Relaxed structures: In0.8125Ga0.1875As0.875P0.125/GaAs0.75P0.25 on AlP0.5625Sb0.4375(001)

Each layer is strained to the substrate's lattice, and an alloy is one quasirandom cell.

Bulk In0.8125Ga0.1875As0.875P0.125, strained in its (001) plane (14 As, 3 Ga, 13 In and 2 P atoms), relaxed in r2SCAN+rVV10:
32
Lattice="8.16 0 0 0 8.16 0 0 0 12.3975" pbc="T T T"
In 0.01 4.136 0.794
In 4.07 4.143 0.805
In 0.015 8.104 0.8
In 4.065 8.097 0.812
As 2.032 4.185 2.427
As 6.128 4.195 2.404
As 6.128 8.047 2.403
As 2.032 8.056 2.425
In 2.039 2.035 3.887
In 6.121 2.041 3.878
Ga 1.992 6.128 3.913
Ga 6.167 6.122 3.904
As 4.083 6.132 5.255
P 8.157 6.132 5.256
As 0.006 2.031 5.47
As 4.075 2.029 5.469
In 4.056 4.146 6.946
In 0.023 4.183 6.902
In 8.143 8.059 6.943
In 4.098 8.094 6.987
As 6.132 4.091 8.482
P 6.132 8.14 8.48
As 2.027 4.192 8.578
As 2.029 8.05 8.576
In 6.127 1.995 10.025
In 6.12 6.157 10.029
In 2.035 2.04 10.073
Ga 2.038 6.123 10.065
As 0.087 6.125 11.52
As 3.992 6.125 11.519
As 4.096 2.035 11.668
As 8.145 2.035 11.666

Bulk GaAs0.75P0.25, strained in its (001) plane (12 As, 16 Ga and 4 P atoms), relaxed in r2SCAN+rVV10:
32
Lattice="8.16 0 0 0 8.16 0 0 0 10.8727" pbc="T T T"
Ga 4.091 0.001 0.668
Ga 4.135 4.08 0.704
Ga 8.104 4.087 0.713
Ga 8.149 8.153 0.681
As 2.047 4.086 2.048
P 6.112 4.088 2.051
As 2.049 8.152 2.052
As 6.112 8.155 2.055
Ga 2.043 2.043 3.423
Ga 6.116 2.09 3.367
Ga 6.075 6.074 3.4
Ga 2.09 6.115 3.456
As 4.102 2.048 4.773
As 8.137 2.048 4.77
P 4.105 6.11 4.769
As 8.14 6.113 4.764
Ga 4.129 4.126 6.117
Ga 8.108 4.084 6.149
Ga 4.138 8.112 6.104
Ga 8.102 8.156 6.14
As 2.045 4.089 7.459
P 6.113 4.088 7.464
As 2.047 8.152 7.46
P 6.113 8.152 7.462
Ga 2.047 2.048 8.83
Ga 6.112 2.039 8.753
Ga 2.039 6.112 8.845
Ga 6.12 6.12 8.762
As 4.101 2.048 10.179
As 8.139 2.046 10.181
As 4.102 6.113 10.181
As 8.137 6.113 10.182

A superlattice of the two layers (39 As, 29 Ga, 19 In and 9 P atoms), relaxed in r2SCAN:
96
Lattice="8.16 0 0 0 8.16 0 0 0 34.9021" pbc="T T T"
In 4.078 4.17 0.828
In 4.098 8.068 0.795
In 8.141 8.121 0.82
In 0.004 4.12 0.852
As 6.118 4.187 2.449
As 2.042 8.046 2.399
As 6.117 8.059 2.443
As 2.044 4.194 2.452
In 2.053 2.02 3.882
In 6.106 2.043 3.926
Ga 1.99 6.14 3.93
Ga 6.169 6.124 3.934
P 0 6.138 5.283
As 4.08 6.138 5.281
As 0.02 2.029 5.478
As 4.059 2.027 5.506
In 0.026 4.178 6.923
In 4.05 4.151 6.973
In 4.096 8.092 7.021
In 8.146 8.068 6.969
As 6.132 4.091 8.507
P 6.135 8.141 8.507
As 2.025 4.192 8.609
As 2.028 8.053 8.609
In 2.036 2.042 10.108
In 6.125 1.993 10.056
Ga 2.037 6.124 10.094
In 6.122 6.159 10.059
As 3.99 6.131 11.55
As 0.089 6.131 11.551
As 4.096 2.03 11.707
As 8.145 2.03 11.701
In 0.007 4.138 13.215
In 4.073 4.147 13.23
In 0.027 8.102 13.241
In 4.053 8.094 13.256
As 2.029 4.191 14.844
As 6.13 4.207 14.827
As 6.13 8.032 14.83
As 2.03 8.054 14.895
In 6.129 2.039 16.271
In 2.031 2.062 16.326
Ga 6.17 6.119 16.35
Ga 1.987 6.101 16.367
As 4.087 6.108 17.718
P 8.151 6.108 17.73
As 8.142 2.05 17.908
As 4.098 2.052 17.881
Ga 4.081 8.12 19.147
Ga 8.158 8.067 19.133
Ga 4.128 4.122 19.19
Ga 8.113 4.17 19.173
As 2.042 4.122 20.531
P 6.119 4.125 20.52
As 2.041 8.119 20.531
As 6.119 8.119 20.516
Ga 6.127 2.087 21.805
Ga 2.034 2.043 21.868
Ga 6.075 6.077 21.902
Ga 2.091 6.117 21.965
As 4.104 2.046 23.219
As 8.136 2.047 23.234
P 4.107 6.112 23.269
As 8.14 6.114 23.263
Ga 8.102 0.002 24.621
Ga 4.131 4.115 24.594
Ga 8.109 4.078 24.631
Ga 4.138 8.123 24.584
As 2.047 4.083 25.943
P 6.112 4.083 25.947
As 2.047 8.156 25.943
P 6.112 8.156 25.945
Ga 6.112 2.039 27.238
Ga 6.119 6.12 27.248
Ga 2.047 2.046 27.318
Ga 2.04 6.113 27.329
As 4.104 2.045 28.663
As 8.136 2.045 28.664
As 4.104 6.113 28.674
As 8.136 6.113 28.676
Ga 4.096 0.007 30.035
Ga 8.146 0.001 30.048
Ga 4.136 4.071 30.064
Ga 8.102 4.078 30.077
As 2.05 0.005 31.411
As 6.112 0.005 31.436
As 2.049 4.073 31.403
P 6.11 4.073 31.424
Ga 2.047 2.044 32.807
Ga 6.113 2.091 32.782
Ga 2.088 6.113 32.783
Ga 6.074 6.068 32.759
P 4.088 6.105 34.087
As 8.154 6.106 34.085
As 4.087 2.052 34.192
As 8.154 2.053 34.168
